Relaxed structures from a DFT study of the aqueous cleavage of the Ta-N bond of TaO(OH)2-NHTaO(OH)2 (a cluster model of the oxidised surface of a nitride of Ta) by acid hydrolysis with H3O⁺; 3 further explicit waters, hydrolysis

They can include metastable forms and fragments. Learned potentials proposed many of the starting structures.

The reactants' complex (14 H, 1 N, 10 O and 2 Ta atoms, charge +1, singlet), relaxed in B3LYP-D4 in a continuum of water:
27
pbc="F F F"
O 0.692 1.461 -1.745
Ta 0.922 1.812 -0.033
O 2.752 1.169 0.175
O 1.174 3.692 0.33
N 0.253 0.094 1.12
Ta -1.079 -1.559 0.289
O 0.569 -2.29 -0.267
O -2.396 -2.648 -0.596
O -2.352 -0.036 0.647
O -1.191 -2.427 1.987
O 2.935 -1.355 -0.972
O -1.163 2.21 0.468
O -1.02 -0.61 -1.787
H 3.221 1.23 1.023
H 1.259 4.36 -0.368
H 1.479 -1.975 -0.545
H -2.762 -2.613 -1.492
H -3.26 -0.157 0.329
H 3.68 -1.846 -0.593
H -1.917 -2.309 2.62
H 1.091 -0.392 1.454
H 2.97 -0.462 -0.555
H -1.613 2.943 0.016
H -1.783 1.398 0.504
H -0.227 0.426 1.964
H -0.361 0.126 -1.91
H -1.875 -0.242 -2.062

The products' complex (14 H, 1 N, 10 O and 2 Ta atoms, charge +1, singlet), relaxed in B3LYP-D4 in a continuum of water:
27
pbc="F F F"
O -1.588 3.492 0.061
Ta -0.428 1.972 -0.057
O -1.695 0.594 -0.08
O 0.44 1.45 -1.671
N 1.234 3.592 -0.2
Ta 0.823 -2.348 1.448
O -0.677 -3.18 1.024
O 0.415 -0.903 2.691
O 1.587 -1.59 -0.113
O 2.068 -3.591 2.22
O 0.147 -1.147 -2.344
O -2.069 -1.877 -0.928
O 0.448 1.565 1.575
H -1.917 -0.333 -0.377
H 0.327 0.525 -2.018
H 1.864 -4.518 2.422
H 0.457 0.664 1.994
H -1.693 4.192 -0.603
H -0.728 -1.492 -2.047
H 0.338 -1.553 -3.203
H 2.168 3.174 -0.249
H 1.235 4.224 0.606
H -1.679 -2.458 -0.228
H -2.943 -2.237 -1.144
H 1.136 4.182 -1.033
H 1.119 -1.476 -0.984
H -0.387 -0.923 3.238
